Relaxed point defects in GeS2 (I-42d)

Each is one defect in a periodic cell, named by the atoms that it adds and removes. Nearby atoms may have rearranged, and its site needn't be the most stable one. Unless it was free, the lattice is the bulk crystal's, which may come from another functional.

One interstitial F atom (FGe16S32, charge -1), loosely relaxed in r2SCAN:
49
Lattice="-11.3525 0 0 0 -11.3525 0 -5.6762 -5.6762 9.018" pbc="T T T"
Ge -5.618 -0.026 0.033
Ge -11.323 -11.317 0.112
S -6.986 -7.137 1.035
S -4.397 -4.314 1.043
S -10.024 -9.813 1.13
S -1.362 -7.064 1.083
S -10.121 -4.245 1.053
S -4.339 -9.934 1.157
S -6.929 -1.424 1.174
F -1.646 -3.969 1.283
S -1.336 -1.184 1.321
Ge -5.659 -8.477 2.22
Ge -11.366 -8.413 2.223
Ge -11.639 -3.029 2.164
Ge -5.661 -2.927 2.238
S -9.964 -13.035 3.219
S -4.169 -13.026 3.342
S -7.097 -9.763 3.337
S -4.258 -7.144 3.339
S -12.762 -9.721 3.383
S -9.939 -7.123 3.365
S -7.072 -4.219 3.363
S -12.462 -4.112 3.988
Ge -8.581 -2.896 4.391
Ge -8.539 -8.475 4.459
Ge -2.859 -8.448 4.497
Ge -14.171 -14.251 4.633
S -7.263 -12.857 5.53
S -9.853 -9.957 5.482
S -4.198 -9.851 5.587
S -7.2 -7.138 5.642
S -12.97 -12.671 5.665
S -12.927 -7.091 5.708
S -9.775 -4.328 5.655
S -4.171 -4.248 5.787
Ge -8.545 -11.387 6.597
Ge -14.292 -11.282 6.76
Ge -8.444 -5.681 6.794
Ge -14.213 -5.684 6.867
S -7.051 -10.079 7.553
S -9.973 -12.637 7.781
S -12.735 -15.755 7.946
S -7.02 -15.725 7.894
S -15.684 -12.61 7.855
S -12.842 -10.007 7.894
S -9.863 -6.99 7.931
S -15.588 -6.985 8.036
Ge -11.401 -11.35 8.929
Ge -5.781 -11.283 8.954

One interstitial F atom (FGe16S32, charge +1), loosely relaxed in r2SCAN:
49
Lattice="-11.3525 0 0 0 -11.3525 0 -5.6762 -5.6762 9.018" pbc="T T T"
Ge -5.593 -11.341 0.011
Ge -11.28 -11.376 0.154
Ge -11.264 -5.639 0.155
S -4.499 -4.471 0.815
S -4.365 -9.785 1.037
S -9.978 -9.924 1.238
S -7.173 -7.096 1.173
S -1.24 -7.067 1.204
S -6.843 -1.406 1.214
S -1.215 -1.454 1.299
S -9.951 -4.301 1.355
Ge -5.713 -8.438 2.197
Ge -5.571 -2.984 2.155
Ge -11.296 -8.493 2.334
Ge -11.231 -2.829 2.425
S -4.049 -13.066 3.257
S -4.274 -7.108 3.273
S -12.801 -9.767 3.372
S -7.061 -9.779 3.365
S -6.968 -4.178 3.417
S -9.778 -12.868 3.486
S -9.937 -7.219 3.56
S -12.529 -4.163 3.688
Ge -2.904 -8.435 4.415
Ge -8.336 -14.185 4.573
Ge -8.433 -8.507 4.581
Ge -14.141 -2.973 4.598
S -4.301 -9.88 5.423
S -12.911 -12.368 5.602
S -12.947 -7.119 5.637
S -6.953 -12.818 5.689
S -9.629 -10.019 5.736
S -7.105 -7.109 5.701
S -9.639 -4.232 5.718
S -4.142 -4.253 5.774
Ge -8.119 -11.278 6.763
Ge -14.435 -11.044 6.82
Ge -8.387 -5.689 6.848
S -11.337 -12.666 6.892
Ge -14.198 -5.737 6.852
S -12.745 -15.775 7.901
S -15.582 -12.578 7.909
S -9.851 -6.981 7.928
S -7.008 -15.757 8.036
F -9.069 -12.166 8.013
S -6.838 -9.934 7.957
S -13.12 -9.775 8.03
S -15.566 -7.023 8.032
Ge -11.8 -11.364 8.826

One interstitial F atom (FGe16S32, charge +3), loosely relaxed in r2SCAN:
49
Lattice="-11.3525 0 0 0 -11.3525 0 -5.6762 -5.6762 9.018" pbc="T T T"
Ge -5.509 -5.603 0.041
Ge -0.348 -5.458 0.16
F -10.485 -10.72 0.95
S -4.293 -9.971 1.027
S -9.878 -8.213 1.052
S -6.841 -7.061 1.079
S -10.179 -4.252 1.191
S -4.236 -4.231 1.207
S -1.427 -1.586 1.178
S -6.89 -1.466 1.181
S -1.818 -6.673 1.32
Ge -5.628 -8.608 2.142
Ge -5.591 -2.846 2.335
Ge -11.821 -7.996 2.363
Ge -11.381 -2.799 2.408
S -9.77 -7.087 2.99
S -7.198 -9.881 3.116
S -12.715 -9.741 3.277
S -9.885 -12.847 3.393
S -7.037 -4.152 3.411
S -4.162 -12.913 3.488
S -4.359 -7.34 3.483
S -12.66 -4.154 3.63
Ge -8.372 -8.561 4.413
Ge -2.88 -8.582 4.538
Ge -8.476 -2.837 4.497
Ge -14.227 -2.948 4.629
S -9.822 -9.845 5.47
S -7.189 -7.045 5.464
S -7.18 -12.739 5.606
S -4.001 -10.237 5.584
S -12.891 -7.219 5.646
S -9.788 -4.274 5.614
S -4.177 -4.382 5.709
S -12.835 -13.098 6.003
Ge -8.516 -11.285 6.617
Ge -13.691 -11.232 6.596
Ge -8.515 -5.715 6.722
Ge -14.214 -5.808 6.819
S -7.072 -9.934 7.681
S -9.906 -12.565 7.782
S -15.577 -7.271 7.823
S -9.908 -7.055 7.82
S -6.992 -15.901 7.869
S -12.823 -15.851 7.956
S -12.676 -9.942 7.987
S -15.818 -12.721 8.452
Ge -5.767 -6.095 8.887
Ge -11.297 -5.764 8.995

One interstitial F atom (FGe16S32, atomic moments summing to 0.7 μB), loosely relaxed in r2SCAN:
49
Lattice="-11.3525 0 0 0 -11.3525 0 -5.6762 -5.6762 9.018" pbc="T T T"
Ge -11.29 -11.34 0.105
Ge -11.194 -5.635 0.135
S -4.504 -4.414 0.891
S -4.455 -9.795 1.074
S -6.959 -1.417 1.099
S -9.974 -9.916 1.211
S -1.187 -7.042 1.232
S -1.216 -1.436 1.231
S -9.91 -4.273 1.348
S -7.212 -6.97 1.398
Ge -5.653 -2.932 2.114
Ge -11.289 -8.506 2.343
Ge -5.779 -8.429 2.253
Ge -11.257 -2.829 2.381
S -4.178 -12.993 3.188
S -4.26 -7.173 3.318
S -12.773 -9.806 3.372
S -7.084 -9.791 3.446
S -7.047 -4.127 3.387
S -9.859 -12.836 3.488
S -12.666 -4.148 3.509
S -9.961 -7.246 3.61
Ge -2.885 -8.507 4.445
Ge -2.855 -2.878 4.484
Ge -8.38 -14.124 4.552
Ge -8.474 -8.53 4.648
S -12.988 -12.633 5.52
S -4.249 -9.941 5.471
S -6.944 -12.773 5.604
S -12.941 -7.135 5.636
S -4.169 -4.254 5.643
S -7.147 -7.079 5.711
S -9.685 -4.181 5.696
S -9.632 -10.037 5.852
Ge -14.329 -11.258 6.727
Ge -8.015 -11.231 6.786
Ge -14.221 -5.699 6.759
Ge -8.431 -5.634 6.83
S -11.035 -12.813 7.374
S -12.786 -15.736 7.832
S -15.571 -12.653 7.927
S -6.665 -9.877 7.893
S -9.891 -6.92 7.919
S -7.033 -15.71 8.008
S -13.06 -9.932 7.951
S -15.599 -6.977 7.951
F -8.662 -12.111 8.179
Ge -11.72 -11.431 8.925
Ge -11.358 -16.986 9.004

One interstitial F atom (FGe16S32, charge +2, atomic moments summing to 0.7 μB), loosely relaxed in r2SCAN:
49
Lattice="-11.3525 0 0 0 -11.3525 0 -5.6762 -5.6762 9.018" pbc="T T T"
Ge -5.581 -11.327 0.007
Ge -11.281 -11.374 0.144
Ge -11.294 -5.656 0.194
S -4.458 -4.421 0.847
S -4.34 -9.777 1.028
S -7.155 -7.13 1.087
S -1.268 -7.113 1.204
S -6.857 -1.37 1.216
S -9.986 -9.941 1.251
S -1.199 -1.479 1.276
S -9.936 -4.35 1.379
Ge -5.598 -2.942 2.147
Ge -5.689 -8.444 2.195
Ge -11.319 -8.53 2.345
Ge -11.178 -2.816 2.39
S -4.028 -13.056 3.227
S -7.072 -9.771 3.332
S -4.285 -7.1 3.288
S -12.841 -9.798 3.395
S -6.93 -4.177 3.421
S -9.747 -12.867 3.484
S -9.958 -7.239 3.554
S -12.461 -4.172 3.685
Ge -2.912 -8.424 4.435
Ge -2.849 -3.122 4.419
Ge -8.311 -14.187 4.578
Ge -8.453 -8.52 4.564
S -4.323 -9.84 5.473
S -12.934 -7.095 5.619
S -6.916 -12.812 5.669
S -12.959 -12.366 5.707
S -7.116 -7.148 5.701
S -9.624 -4.226 5.715
S -9.625 -10.037 5.755
S -4.141 -4.219 5.777
Ge -8.094 -11.294 6.758
Ge -14.177 -5.728 6.847
Ge -8.389 -5.705 6.833
S -11.439 -12.702 6.929
Ge -14.467 -10.962 6.898
S -12.753 -15.759 7.921
S -15.577 -12.548 7.937
F -9.093 -12.196 7.928
S -9.859 -6.979 7.925
S -6.999 -15.774 8.008
S -6.861 -9.952 7.996
S -13.072 -9.705 8.035
S -15.563 -7.006 8.004
Ge -11.789 -11.262 8.913
